Relaxed structures from a DFT study of Me2S adsorbed on hydroxylated α-Al2O3(0001), with 15.3 bridging OH per nm²

They can include metastable forms and reference structures, such as a clean host or a free molecule. Learned potentials proposed many of the starting structures, and made any amorphous part.

The free adsorbate (C2H6S), relaxed in r2SCAN+rVV10:
9
C2H6S
C 1.364 -0.119 0.069
S -0.018 0.272 1.157
C -1.364 0.128 -0.032
H 1.439 0.604 -0.743
H 2.27 -0.071 0.67
H 1.266 -1.125 -0.341
H -1.419 -0.881 -0.44
H -1.249 0.849 -0.842
H -2.289 0.343 0.501

A slab (Al49C2H27O84S), relaxed in r2SCAN+rVV10 with the first 35 atoms held:
163
Lattice="12.5758 0 0 -6.2879 10.891 0 0 0 28" pbc="T T F"
Al 0.001 0 5
Al 8.085 1.556 5
Al 3.594 3.112 5
Al -0.897 4.668 5
Al 7.187 6.224 5
Al 2.696 7.78 5
Al -1.796 9.335 5
O 11.002 0.59 5.137
O 1.299 1.069 5.137
O 3.871 1.453 5.137
O 6.511 2.146 5.137
O 9.383 2.625 5.137
O -0.621 3.009 5.137
O 2.019 3.702 5.137
O 4.892 4.181 5.137
O 7.464 4.565 5.137
O -2.472 5.258 5.137
O 0.401 5.737 5.137
O 2.972 6.121 5.137
O 5.612 6.814 5.137
O -4.091 7.293 5.137
O -1.519 7.677 5.137
O 1.121 8.369 5.137
O 3.994 8.848 5.137
O 6.565 9.233 5.137
O -3.37 9.925 5.137
O -0.498 10.404 5.137
O 2.074 10.789 5.137
Al 5.391 1.038 6.002
Al 0.899 2.594 6.002
Al 8.984 4.149 6.002
Al 4.492 5.705 6.002
Al 0.001 7.261 6.002
Al -4.49 8.817 6.002
Al 3.594 10.373 6.002
Al 2.696 0.519 6.28
Al 10.78 2.075 6.281
Al 6.289 3.631 6.281
Al 1.797 5.187 6.281
Al -2.694 6.742 6.281
Al 5.39 8.299 6.281
Al 0.899 9.854 6.28
O 4.276 0.066 7.281
O 6.789 0.559 7.278
O 9.598 0.933 7.28
O -0.216 1.621 7.281
O 2.298 2.115 7.278
O 5.107 2.489 7.278
O 7.869 3.177 7.281
O 10.383 3.67 7.278
O 0.615 4.043 7.279
O 3.376 4.733 7.281
O 5.89 5.227 7.278
O 8.699 5.6 7.279
O -1.115 6.289 7.279
O 1.4 6.783 7.278
O 4.208 7.157 7.28
O 6.97 7.845 7.281
O -3.093 8.338 7.278
O -0.283 8.713 7.278
O 2.48 9.402 7.28
O 4.993 9.895 7.279
O -4.774 10.268 7.279
Al 3.595 3.11 8.149
Al 8.087 1.554 8.151
Al -0.896 4.668 8.151
Al 7.187 6.222 8.151
Al 2.695 7.779 8.153
Al -1.794 9.333 8.15
Al -6.286 10.89 8.151
Al 5.389 1.038 8.61
Al 0.895 2.595 8.612
Al 8.981 4.15 8.611
Al 4.487 5.707 8.611
Al -0.001 7.261 8.612
Al -4.494 8.817 8.611
Al 3.591 10.373 8.612
O 8.361 0.121 9.465
O 11.186 0.479 9.471
O 1.112 0.965 9.466
O 3.87 1.677 9.461
O 6.695 2.033 9.468
O 9.197 2.52 9.467
O -0.621 3.231 9.468
O 2.2 3.588 9.473
O 4.707 4.076 9.464
O 7.462 4.788 9.464
O -2.289 5.144 9.466
O 0.211 5.628 9.458
O 2.97 6.344 9.466
O 5.795 6.7 9.47
O 8.298 7.188 9.466
O -1.521 7.901 9.462
O 1.306 8.262 9.463
O 3.807 8.745 9.468
O 6.564 9.457 9.464
O -3.187 9.813 9.467
O -0.684 10.3 9.466
Al 2.696 0.518 10.38
Al 10.781 2.075 10.39
Al 6.291 3.629 10.383
Al 1.792 5.185 10.395
Al -2.693 6.74 10.385
Al 5.391 8.299 10.385
Al 0.9 9.851 10.386
Al 12.555 0.023 10.724
Al 8.064 1.575 10.722
Al 3.574 3.132 10.717
Al -0.918 4.688 10.722
Al 7.164 6.245 10.723
Al 2.672 7.795 10.726
Al -1.82 9.354 10.721
O 6.94 0.443 11.611
H 4.828 0.597 11.643
O 9.604 1.099 11.57
O -0.421 1.544 11.633
O 2.456 1.997 11.616
O 5.115 2.654 11.566
O 7.663 3.097 11.629
O -2.046 3.556 11.61
H 8.418 3.71 11.648
O 0.616 4.226 11.592
O 3.179 4.655 11.62
O 6.044 5.109 11.617
H 3.923 5.282 11.623
O 8.706 5.766 11.567
O -1.323 6.212 11.622
O 1.525 6.674 11.574
H -0.566 6.824 11.638
O 4.217 7.324 11.568
O 6.765 7.766 11.629
O -2.944 8.223 11.61
H 7.521 8.377 11.648
O -0.279 8.883 11.569
O 2.273 9.317 11.634
O 5.146 9.779 11.615
O -4.766 10.436 11.566
O -2.218 10.878 11.627
H 0.327 2.165 11.661
H 3.026 9.932 11.653
H 7.34 0.154 12.435
H 2.88 1.673 12.414
H -1.645 3.28 12.437
H 6.463 4.812 12.429
H -2.542 7.933 12.433
H 5.557 9.487 12.432
H 9.77 1.366 12.474
H 5.296 2.909 12.47
H 0.753 4.584 12.476
H 8.88 6.024 12.472
H 1.722 6.414 12.481
H 4.373 7.61 12.468
H -0.118 9.145 12.475
H -4.598 10.695 12.472
H 2.734 3.583 13.736
H 3.768 5.885 13.852
H 1.271 3.065 14.598
C 2.157 3.697 14.654
C 3.21 6.223 14.728
H 3.032 7.296 14.657
S 1.598 5.409 14.767
H 2.741 3.425 15.534
H 3.77 6.012 15.639

A slab (Al49C2H27O84S), relaxed in r2SCAN+rVV10 with the first 35 atoms held:
163
Lattice="12.5758 0 0 -6.2879 10.891 0 0 0 28" pbc="T T F"
Al 0.001 0 5
Al 8.085 1.556 5
Al 3.594 3.112 5
Al -0.897 4.668 5
Al 7.187 6.224 5
Al 2.696 7.78 5
Al -1.796 9.335 5
O 11.002 0.59 5.137
O 1.299 1.069 5.137
O 3.871 1.453 5.137
O 6.511 2.146 5.137
O 9.383 2.625 5.137
O -0.621 3.009 5.137
O 2.019 3.702 5.137
O 4.892 4.181 5.137
O 7.464 4.565 5.137
O -2.472 5.258 5.137
O 0.401 5.737 5.137
O 2.972 6.121 5.137
O 5.612 6.814 5.137
O -4.091 7.293 5.137
O -1.519 7.677 5.137
O 1.121 8.369 5.137
O 3.994 8.848 5.137
O 6.565 9.233 5.137
O -3.37 9.925 5.137
O -0.498 10.404 5.137
O 2.074 10.789 5.137
Al 5.391 1.038 6.002
Al 0.899 2.594 6.002
Al 8.984 4.149 6.002
Al 4.492 5.705 6.002
Al 0.001 7.261 6.002
Al -4.49 8.817 6.002
Al 3.594 10.373 6.002
Al 2.695 0.519 6.281
Al 10.78 2.075 6.281
Al 6.289 3.631 6.281
Al 1.797 5.187 6.281
Al -2.694 6.742 6.281
Al 5.39 8.299 6.281
Al 0.899 9.854 6.281
O 4.275 0.066 7.281
O 6.789 0.56 7.279
O 9.597 0.932 7.277
O -0.216 1.621 7.28
O 2.298 2.115 7.277
O 5.106 2.489 7.279
O 7.867 3.178 7.28
O 10.381 3.671 7.278
O 0.615 4.045 7.279
O 3.377 4.733 7.281
O 5.891 5.227 7.279
O 8.699 5.601 7.279
O -1.114 6.288 7.282
O 1.399 6.782 7.279
O 4.208 7.156 7.279
O 6.97 7.845 7.28
O -3.092 8.338 7.278
O -0.283 8.712 7.279
O 2.478 9.4 7.28
O 4.992 9.893 7.277
O -4.775 10.268 7.279
Al 7.188 6.223 8.149
Al 8.087 1.555 8.15
Al 3.594 3.11 8.15
Al -0.897 4.665 8.154
Al 2.696 7.778 8.152
Al -1.795 9.334 8.15
Al -6.287 10.89 8.151
Al 5.387 1.039 8.611
Al 0.894 2.594 8.612
Al 8.981 4.149 8.611
Al 4.489 5.707 8.611
Al -0.002 7.26 8.612
Al -4.494 8.819 8.611
Al 3.591 10.373 8.611
O 8.36 0.119 9.462
O 11.185 0.477 9.464
O 1.114 0.964 9.463
O 3.87 1.677 9.465
O 6.693 2.033 9.472
O 9.193 2.518 9.46
O -0.625 3.233 9.461
O 2.204 3.59 9.467
O 4.707 4.077 9.466
O 7.464 4.789 9.467
O -2.291 5.146 9.47
O 0.212 5.631 9.469
O 2.97 6.344 9.465
O 5.796 6.702 9.468
O 8.299 7.19 9.466
O -1.52 7.9 9.464
O 1.304 8.257 9.469
O 3.806 8.743 9.466
O 6.563 9.456 9.463
O -3.187 9.813 9.469
O -0.685 10.3 9.465
Al 2.695 0.518 10.388
Al 10.777 2.069 10.389
Al 6.289 3.629 10.385
Al 1.796 5.185 10.388
Al -2.692 6.74 10.386
Al 5.39 8.299 10.388
Al 0.899 9.852 10.382
Al 12.553 0.023 10.721
Al 8.069 1.571 10.721
Al 3.571 3.132 10.72
Al -0.922 4.681 10.729
Al 7.163 6.247 10.718
Al 2.673 7.801 10.724
Al -1.818 9.357 10.721
O 6.942 0.441 11.614
O 9.603 1.106 11.575
O -0.423 1.543 11.618
O 2.449 1.999 11.61
H 0.323 2.164 11.647
O 5.113 2.66 11.577
O 7.669 3.102 11.626
O 10.518 3.555 11.593
H 8.435 3.704 11.614
O 0.624 4.208 11.564
O 3.171 4.653 11.629
O 6.041 5.112 11.611
H 3.921 5.271 11.648
O 8.7 5.778 11.581
O -1.321 6.206 11.634
O 1.548 6.667 11.611
O 4.214 7.322 11.569
O 6.762 7.766 11.629
O -2.937 8.221 11.615
O -0.277 8.88 11.568
O 2.273 9.324 11.63
O 5.138 9.78 11.604
H 3.026 9.941 11.648
O -4.77 10.434 11.568
O -2.219 10.877 11.63
H 4.821 0.601 11.655
H -0.564 6.816 11.651
H 7.509 8.388 11.651
H 7.368 0.129 12.416
H 2.844 1.713 12.436
H -1.755 3.24 12.45
H 6.447 4.832 12.434
H 1.941 6.378 12.437
H -2.519 7.937 12.431
H 5.517 9.512 12.443
H 9.78 1.398 12.478
H 5.247 2.966 12.473
H 0.796 4.436 12.477
H 8.842 6.119 12.464
H 4.384 7.583 12.473
H -0.114 9.152 12.471
H -4.61 10.7 12.473
H 7.583 1.908 13.838
H 8.676 4.194 13.766
H -2.372 4.63 14.551
H 8.239 0.492 14.708
C 8.111 1.575 14.734
C 9.29 4.045 14.655
S 9.761 2.307 14.772
H 7.55 1.842 15.63
H 8.757 4.362 15.552

A slab (Al49C2H27O84S), relaxed in r2SCAN+rVV10 with the first 35 atoms held:
163
Lattice="12.5758 0 0 -6.2879 10.891 0 0 0 28" pbc="T T F"
Al 0.001 0 5
Al 8.085 1.556 5
Al 3.594 3.112 5
Al -0.897 4.668 5
Al 7.187 6.224 5
Al 2.696 7.78 5
Al -1.796 9.335 5
O 11.002 0.59 5.137
O 1.299 1.069 5.137
O 3.871 1.453 5.137
O 6.511 2.146 5.137
O 9.383 2.625 5.137
O -0.621 3.009 5.137
O 2.019 3.702 5.137
O 4.892 4.181 5.137
O 7.464 4.565 5.137
O -2.472 5.258 5.137
O 0.401 5.737 5.137
O 2.972 6.121 5.137
O 5.612 6.814 5.137
O -4.091 7.293 5.137
O -1.519 7.677 5.137
O 1.121 8.369 5.137
O 3.994 8.848 5.137
O 6.565 9.233 5.137
O -3.37 9.925 5.137
O -0.498 10.404 5.137
O 2.074 10.789 5.137
Al 5.391 1.038 6.002
Al 0.899 2.594 6.002
Al 8.984 4.149 6.002
Al 4.492 5.705 6.002
Al 0.001 7.261 6.002
Al -4.49 8.817 6.002
Al 3.594 10.373 6.002
Al 2.696 0.519 6.281
Al 10.78 2.075 6.281
Al 6.289 3.631 6.28
Al 1.797 5.187 6.281
Al -2.694 6.742 6.281
Al 5.391 8.299 6.281
Al 0.899 9.854 6.281
O 4.275 0.066 7.281
O 6.789 0.559 7.278
O 9.598 0.932 7.279
O -0.217 1.621 7.281
O 2.297 2.115 7.278
O 5.106 2.489 7.279
O 7.867 3.178 7.279
O 10.382 3.671 7.277
O 0.615 4.045 7.28
O 3.377 4.733 7.281
O 5.89 5.227 7.278
O 8.699 5.601 7.278
O -1.113 6.289 7.28
O 1.399 6.783 7.279
O 4.208 7.157 7.28
O 6.97 7.845 7.281
O -3.092 8.338 7.279
O -0.282 8.712 7.279
O 2.479 9.4 7.281
O 4.992 9.894 7.279
O -4.774 10.268 7.279
Al 8.086 1.556 8.15
Al 3.594 3.11 8.151
Al -0.898 4.667 8.153
Al 7.188 6.222 8.15
Al 2.696 7.778 8.151
Al -1.794 9.334 8.151
Al -6.286 10.89 8.151
Al 5.388 1.038 8.611
Al 0.893 2.595 8.613
Al 8.981 4.15 8.611
Al 4.488 5.705 8.611
Al -0.002 7.26 8.612
Al -4.492 8.817 8.611
Al 3.591 10.375 8.611
O 8.36 0.118 9.464
O 11.185 0.474 9.472
O 1.114 0.964 9.465
O 3.869 1.677 9.464
O 6.693 2.033 9.468
O 9.193 2.518 9.457
O -0.625 3.232 9.464
O 2.202 3.59 9.469
O 4.705 4.077 9.467
O 7.462 4.788 9.463
O -2.288 5.149 9.463
O 0.214 5.632 9.469
O 2.971 6.345 9.465
O 5.796 6.701 9.468
O 8.298 7.188 9.466
O -1.52 7.9 9.464
O 1.305 8.258 9.47
O 3.807 8.746 9.468
O 6.566 9.456 9.463
O -3.186 9.813 9.468
O -0.685 10.299 9.466
Al 2.697 0.518 10.385
Al 10.776 2.072 10.393
Al 6.29 3.627 10.386
Al 1.796 5.186 10.389
Al -2.693 6.739 10.386
Al 5.391 8.297 10.378
Al 0.898 9.854 10.385
Al 12.556 0.024 10.722
Al 8.067 1.574 10.72
Al 3.571 3.133 10.722
Al -0.922 4.682 10.727
Al 7.164 6.242 10.721
Al 2.674 7.801 10.724
Al -1.818 9.354 10.722
O 6.934 0.444 11.606
H 4.826 0.599 11.648
O 9.602 1.108 11.577
O -0.422 1.544 11.621
O 2.451 1.998 11.614
H 0.318 2.173 11.647
O 5.111 2.657 11.571
O 7.662 3.096 11.628
O 10.508 3.561 11.582
H 8.421 3.705 11.643
O 0.622 4.21 11.568
O 3.171 4.654 11.63
O 6.042 5.11 11.613
H 3.925 5.269 11.65
O 8.705 5.77 11.567
O -1.322 6.207 11.63
O 1.551 6.669 11.614
O 4.217 7.326 11.568
O 6.768 7.766 11.627
O -2.943 8.222 11.61
H 7.529 8.372 11.641
O -0.276 8.879 11.568
O 2.276 9.326 11.633
O 5.16 9.772 11.629
H 3.025 9.947 11.645
O -4.766 10.436 11.569
O -2.217 10.877 11.629
H -0.568 6.82 11.651
H 7.336 0.158 12.43
H 2.866 1.705 12.429
H 6.45 4.822 12.432
H 1.95 6.376 12.437
H -2.546 7.933 12.435
H 5.623 9.423 12.396
H 9.754 1.462 12.464
H 5.271 2.939 12.471
H -1.831 3.301 12.477
H 0.779 4.461 12.477
H 8.875 6.021 12.474
H 4.38 7.596 12.471
H -0.112 9.142 12.473
H -4.596 10.706 12.471
H 11.498 0.195 13.852
H 2.628 10.848 13.982
H 7.832 1.245 14.569
H -0.172 1.431 14.731
S 10.093 1.925 14.732
C 8.76 0.707 14.762
C 11.51 0.81 14.752
H 8.701 0.22 15.735
H 11.508 0.2 15.656

A slab (Al49C2H27O84S), relaxed in r2SCAN+rVV10 with the first 35 atoms held:
163
Lattice="12.5758 0 0 -6.2879 10.891 0 0 0 28" pbc="T T F"
Al 0.001 0 5
Al 8.085 1.556 5
Al 3.594 3.112 5
Al -0.897 4.668 5
Al 7.187 6.224 5
Al 2.696 7.78 5
Al -1.796 9.335 5
O 11.002 0.59 5.137
O 1.299 1.069 5.137
O 3.871 1.453 5.137
O 6.511 2.146 5.137
O 9.383 2.625 5.137
O -0.621 3.009 5.137
O 2.019 3.702 5.137
O 4.892 4.181 5.137
O 7.464 4.565 5.137
O -2.472 5.258 5.137
O 0.401 5.737 5.137
O 2.972 6.121 5.137
O 5.612 6.814 5.137
O -4.091 7.293 5.137
O -1.519 7.677 5.137
O 1.121 8.369 5.137
O 3.994 8.848 5.137
O 6.565 9.233 5.137
O -3.37 9.925 5.137
O -0.498 10.404 5.137
O 2.074 10.789 5.137
Al 5.391 1.038 6.002
Al 0.899 2.594 6.002
Al 8.984 4.149 6.002
Al 4.492 5.705 6.002
Al 0.001 7.261 6.002
Al -4.49 8.817 6.002
Al 3.594 10.373 6.002
Al 2.696 0.519 6.281
Al 10.78 2.075 6.281
Al 6.289 3.631 6.281
Al 1.797 5.187 6.281
Al -2.694 6.743 6.28
Al 5.39 8.298 6.282
Al 0.899 9.854 6.281
O 4.275 0.066 7.281
O 6.789 0.559 7.278
O 9.598 0.933 7.279
O -0.216 1.621 7.281
O 2.298 2.115 7.279
O 5.106 2.489 7.279
O 7.868 3.177 7.281
O 10.382 3.671 7.278
O 0.615 4.044 7.278
O 3.376 4.732 7.281
O 5.89 5.227 7.278
O 8.699 5.601 7.279
O -1.116 6.289 7.278
O 1.399 6.783 7.277
O 4.208 7.156 7.28
O 6.97 7.845 7.281
O -3.093 8.339 7.278
O -0.284 8.713 7.278
O 2.48 9.401 7.28
O 4.992 9.894 7.279
O -4.775 10.268 7.28
Al 8.086 1.554 8.15
Al 3.595 3.11 8.151
Al -0.897 4.668 8.15
Al 7.187 6.222 8.15
Al 2.695 7.778 8.153
Al -1.795 9.333 8.15
Al -6.287 10.89 8.151
Al 5.388 1.038 8.611
Al 0.896 2.595 8.611
Al 8.98 4.15 8.611
Al 4.486 5.707 8.613
Al -0.002 7.262 8.611
Al -4.495 8.817 8.611
Al 3.591 10.372 8.612
O 8.36 0.121 9.464
O 11.186 0.478 9.47
O 1.112 0.967 9.468
O 3.87 1.677 9.463
O 6.694 2.034 9.468
O 9.195 2.519 9.465
O -0.623 3.23 9.463
O 2.202 3.586 9.472
O 4.706 4.076 9.465
O 7.462 4.789 9.464
O -2.29 5.145 9.467
O 0.21 5.629 9.457
O 2.967 6.344 9.464
O 5.795 6.701 9.469
O 8.298 7.189 9.466
O -1.522 7.9 9.463
O 1.306 8.261 9.462
O 3.807 8.744 9.468
O 6.564 9.457 9.465
O -3.187 9.813 9.468
O -0.685 10.299 9.466
Al 2.696 0.518 10.378
Al 10.778 2.074 10.384
Al 6.29 3.63 10.385
Al 1.792 5.184 10.393
Al -2.693 6.739 10.386
Al 5.389 8.298 10.389
Al 0.9 9.851 10.385
Al 12.555 0.022 10.724
Al 8.062 1.575 10.722
Al 3.572 3.136 10.723
Al -0.917 4.686 10.72
Al 7.163 6.245 10.721
Al 2.67 7.794 10.727
Al -1.819 9.354 10.721
O 6.937 0.443 11.609
H 4.834 0.592 11.641
O 9.604 1.098 11.567
O -0.42 1.546 11.633
O 2.465 1.993 11.629
H 0.328 2.168 11.648
O 5.114 2.657 11.569
O 7.664 3.097 11.629
O -2.051 3.556 11.603
H 8.419 3.709 11.647
O 0.618 4.219 11.576
O 3.169 4.656 11.623
O 6.045 5.11 11.614
H 3.909 5.285 11.649
O 8.704 5.77 11.572
O -1.321 6.207 11.629
O 1.524 6.673 11.58
H -0.562 6.816 11.64
O 4.215 7.321 11.567
O 6.764 7.767 11.629
O -2.941 8.222 11.613
H 7.517 8.382 11.649
O -0.278 8.881 11.566
O 2.27 9.318 11.63
O 5.143 9.781 11.613
H 3.025 9.931 11.65
O -4.766 10.437 11.567
O -2.215 10.878 11.627
H 7.333 0.154 12.435
H 2.929 1.646 12.396
H -1.657 3.271 12.43
H 6.46 4.816 12.428
H -2.531 7.934 12.432
H 5.541 9.489 12.437
H 9.771 1.356 12.473
H 5.283 2.927 12.471
H 0.774 4.574 12.462
H 8.86 6.056 12.471
H 1.756 6.413 12.476
H 4.371 7.571 12.477
H -0.105 9.127 12.474
H -4.602 10.705 12.471
H 2.415 3.264 13.877
H -0.15 3.143 14.007
H -1.192 4.499 14.506
H 3.378 4.476 14.732
S 1.094 5.08 14.717
C -0.297 3.928 14.753
C 2.455 3.898 14.763
H 2.423 3.308 15.679
H -0.41 3.482 15.741
